Relaxed structures: I-4 Ni3P(110) on Pm-3m Ti3InN(100)

2 cells of Ni3P(110) on 3 of Ti3InN(100), with [001] along [010]; the film is strained by +0.2% and −3.2% in the plane and +2.0% along its normal. The learned potential PET-MAD placed the film on the substrate, for up to three pairs of terminations. DFT then relaxed up to 6 Å on each side of the interface, with the rest of the substrate held and the rest of the film rigid, and the same atoms of each slab alone.

The interface (9 In, 9 N, 48 Ni, 16 P and 27 Ti atoms), relaxed in r2SCAN+rVV10:
109
Lattice="4.1785 0 0 0 12.5356 0 0 0 38.4" pbc="T T F"
In 4.177 4.176 7.437
In 4.177 8.355 7.437
In 4.177 12.533 7.437
Ti 2.088 2.089 7.625
Ti 2.088 6.268 7.625
Ti 2.088 10.447 7.625
Ti 2.091 0.002 9.558
Ti 4.174 2.088 9.555
Ti 2.091 4.18 9.558
Ti 4.174 6.267 9.555
Ti 2.091 8.359 9.558
Ti 4.174 10.445 9.555
N 2.086 2.091 9.678
N 2.086 6.269 9.678
N 2.086 10.448 9.678
In 0.001 0.003 11.704
Ti 2.092 2.092 11.715
In 0.001 4.182 11.704
Ti 2.092 6.27 11.715
In 0.001 8.36 11.704
Ti 2.092 10.449 11.715
Ti 2.096 0.001 13.797
Ti 0.02 2.087 13.8
N 2.111 2.091 13.778
Ti 2.094 4.18 13.804
Ti 0.004 6.28 13.794
N 2.093 6.265 13.788
Ti 2.103 8.359 13.788
Ti 0.002 10.445 13.798
N 2.091 10.45 13.784
In 0.019 0.005 15.933
Ti 2.092 2.081 15.851
In 0.018 4.182 15.923
Ti 2.108 6.306 15.864
In 0.011 8.357 15.932
Ti 2.114 10.426 15.862
N 2.029 2.075 17.895
N 2.151 6.284 17.929
N 2.19 10.442 17.913
Ti 2.146 0.024 18.149
Ti 2.146 4.168 18.081
Ti 0.079 6.251 18.149
Ti 0.099 10.473 18.093
Ti 4.089 2.095 18.188
Ti 2.025 8.355 18.237
Ni 3.931 8.278 19.578
Ni 0.328 4.356 19.83
Ni 1.58 2.03 19.86
Ni 2.454 10.653 19.901
Ni 2.395 6.081 20.003
Ni 0.256 12.348 19.979
P 2.495 3.859 20.512
P 0.405 10.085 20.553
P 2.411 0.263 20.794
P 0.336 6.558 20.81
Ni 1.726 8.367 21.042
Ni 3.687 2.107 21.139
Ni 3.513 4.979 22.065
Ni 1.418 11.244 22.073
Ni 1.346 3.63 22.3
Ni 3.425 9.913 22.32
Ni 1.459 1.279 22.539
Ni 3.562 7.553 22.556
Ni 3.56 0.009 22.683
Ni 1.488 6.284 22.673
Ni 3.553 2.671 23.514
Ni 1.458 8.931 23.468
P 2.428 4.542 23.927
P 0.343 10.814 23.935
P 2.562 0.989 24.456
Ni 0.322 4.973 24.509
P 0.488 7.259 24.46
Ni 2.412 11.235 24.519
Ni 0.477 0.373 24.893
Ni 1.414 2.789 24.887
Ni 2.572 6.637 24.894
Ni 3.502 9.052 24.873
Ni 2.557 4.585 26.224
Ni 0.468 10.852 26.224
Ni 3.498 2.146 26.265
Ni 1.409 8.414 26.265
Ni 0.325 6.229 26.59
Ni 2.414 12.497 26.59
P 0.461 3.957 26.671
P 2.55 10.225 26.671
P 0.315 0.397 27.206
P 2.404 6.665 27.206
Ni 1.478 2.263 27.552
Ni 3.568 8.531 27.552
Ni 1.437 4.916 28.443
Ni 3.526 11.184 28.443
Ni 3.523 3.654 28.576
Ni 1.433 9.922 28.576
Ni 1.469 0.001 28.937
Ni 3.536 1.288 28.911
Ni 3.559 6.269 28.937
Ni 1.447 7.556 28.911
Ni 1.518 2.573 29.918
Ni 3.607 8.841 29.918
P 0.429 4.402 30.423
P 2.518 10.669 30.423
Ni 2.512 4.969 30.759
Ni 0.423 11.236 30.759
P 0.503 0.881 30.88
P 2.592 7.149 30.88
Ni 3.529 2.655 31.043
Ni 1.44 8.923 31.043
Ni 2.588 0.222 31.059
Ni 0.498 6.49 31.059

The strained slab of I-4 Ni3P(110) alone (48 Ni and 16 P atoms), relaxed in r2SCAN+rVV10:
64
Lattice="4.1785 0 0 0 12.5356 0 0 0 24" pbc="T T F"
Ni 1.456 2.255 6.497
Ni 0.517 4.695 6.484
Ni 3.545 8.523 6.496
Ni 2.607 10.963 6.484
P 2.618 4.023 6.636
P 0.529 10.291 6.636
Ni 2.545 6.198 6.792
Ni 0.456 12.466 6.792
P 2.554 0.517 7.092
P 0.464 6.785 7.092
Ni 3.635 2.337 7.619
Ni 1.545 8.605 7.619
Ni 1.474 3.647 8.62
Ni 3.586 4.921 8.605
Ni 3.564 9.915 8.62
Ni 1.497 11.189 8.605
Ni 1.468 1.277 8.954
Ni 3.557 7.545 8.954
Ni 1.473 6.263 9.086
Ni 3.562 12.53 9.086
Ni 3.615 2.657 9.99
Ni 1.526 8.925 9.99
P 2.446 4.51 10.347
P 0.357 10.778 10.346
P 2.587 0.966 10.852
P 0.497 7.234 10.852
Ni 0.363 4.957 10.965
Ni 2.453 11.225 10.965
Ni 0.505 0.364 11.309
Ni 1.46 2.771 11.334
Ni 2.594 6.632 11.309
Ni 3.55 9.039 11.334
Ni 3.535 2.151 12.692
Ni 2.594 4.589 12.65
Ni 1.446 8.418 12.692
Ni 0.505 10.857 12.65
Ni 0.361 6.234 13.017
Ni 2.451 12.502 13.017
P 0.497 3.961 13.097
P 2.587 10.229 13.097
P 0.352 0.401 13.633
P 2.441 6.669 13.633
Ni 1.515 2.268 13.979
Ni 3.604 8.535 13.979
Ni 1.473 4.921 14.87
Ni 3.563 11.189 14.87
Ni 3.559 3.659 15.003
Ni 1.47 9.926 15.003
Ni 3.573 1.293 15.338
Ni 1.484 7.561 15.338
Ni 1.506 0.005 15.364
Ni 3.595 6.273 15.364
Ni 1.555 2.577 16.345
Ni 3.644 8.845 16.345
P 0.466 4.406 16.85
P 2.555 10.674 16.85
Ni 2.549 4.973 17.186
Ni 0.46 11.241 17.186
P 0.54 0.886 17.307
P 2.629 7.154 17.307
Ni 2.624 0.226 17.486
Ni 3.566 2.659 17.47
Ni 0.535 6.494 17.486
Ni 1.477 8.927 17.47

The interface (9 In, 9 N, 48 Ni, 16 P and 27 Ti atoms), relaxed in r2SCAN+rVV10:
109
Lattice="4.1785 0 0 0 12.5356 0 0 0 38.4" pbc="T T F"
N 2.089 2.086 7.416
N 2.089 6.265 7.416
N 2.089 10.444 7.416
Ti 4.175 2.089 7.669
Ti 2.086 4.175 7.67
Ti 4.175 6.267 7.669
Ti 2.086 8.354 7.67
Ti 4.175 10.446 7.669
Ti 2.086 12.532 7.67
Ti 2.086 2.091 9.645
Ti 2.086 6.27 9.645
Ti 2.086 10.448 9.645
In 4.176 0.002 9.659
In 4.176 4.18 9.659
In 4.176 8.359 9.659
Ti 2.089 0.003 11.725
Ti 4.171 2.086 11.725
Ti 2.089 4.182 11.725
Ti 4.171 6.265 11.725
Ti 2.089 8.36 11.725
Ti 4.171 10.443 11.725
N 2.084 2.092 11.75
N 2.084 6.27 11.75
N 2.084 10.449 11.75
In 4.171 -0.001 13.825
Ti 2.086 2.105 13.823
In 0.002 4.168 13.819
Ti 2.087 6.234 13.806
In 4.174 8.354 13.814
Ti 2.079 10.451 13.834
N 2.082 2.083 15.926
Ti 4.175 2.107 15.909
Ti 2.116 4.166 15.947
Ti 0.002 6.232 15.88
N 2.087 6.261 15.88
Ti 2.088 8.356 15.864
Ti 4.166 10.435 15.921
Ti 2.075 12.527 15.895
N 2.077 10.438 15.96
In 0.011 0.025 17.877
Ti 2.188 6.286 17.939
In 0.024 8.304 17.908
Ti 2.162 2.038 18.029
In 4.157 4.163 18.055
Ti 2.057 10.428 18.076
Ni 4.043 10.361 19.533
Ni 1.865 4.078 19.704
Ni 0.589 6.536 19.887
Ni 2.765 0.195 20.01
Ni 0.582 1.782 20.108
Ni 2.664 8.137 20.106
P 2.704 5.937 20.443
P 0.701 12.101 20.537
P 2.668 2.33 20.749
P 0.574 8.648 20.807
Ni 1.924 10.394 21.014
Ni 3.926 4.178 21.054
Ni 1.675 0.704 22.144
Ni 3.757 6.962 22.102
Ni 1.598 5.631 22.254
Ni 3.691 11.901 22.315
Ni 1.688 3.284 22.507
Ni 3.765 9.544 22.568
Ni 3.788 2.016 22.656
Ni 1.702 8.286 22.681
Ni 3.791 4.662 23.47
Ni 1.696 10.917 23.466
P 0.583 0.267 23.945
P 2.656 6.532 23.918
P 2.799 2.994 24.433
Ni 2.661 0.711 24.526
Ni 0.556 6.965 24.515
P 0.716 9.256 24.463
Ni 0.712 2.375 24.877
Ni 1.651 4.784 24.876
Ni 2.804 8.637 24.896
Ni 3.735 11.053 24.878
Ni 0.7 0.32 26.221
Ni 2.79 6.588 26.221
Ni 3.731 4.15 26.262
Ni 1.641 10.418 26.262
Ni 2.646 1.965 26.587
Ni 0.557 8.233 26.587
P 0.693 5.961 26.668
P 2.782 12.228 26.668
P 0.547 2.401 27.203
P 2.636 8.668 27.203
Ni 1.711 4.267 27.549
Ni 3.8 10.535 27.549
Ni 3.758 0.652 28.44
Ni 1.669 6.92 28.44
Ni 3.755 5.658 28.573
Ni 1.666 11.926 28.573
Ni 1.702 2.004 28.935
Ni 3.768 3.292 28.909
Ni 3.791 8.272 28.935
Ni 1.679 9.56 28.909
Ni 1.75 4.576 29.915
Ni 3.84 10.844 29.915
P 2.751 0.137 30.42
P 0.661 6.405 30.42
Ni 0.655 0.705 30.757
Ni 2.744 6.972 30.757
P 0.735 2.885 30.878
P 2.825 9.153 30.878
Ni 3.761 4.659 31.04
Ni 1.672 10.926 31.04
Ni 2.82 2.225 31.057
Ni 0.731 8.493 31.057
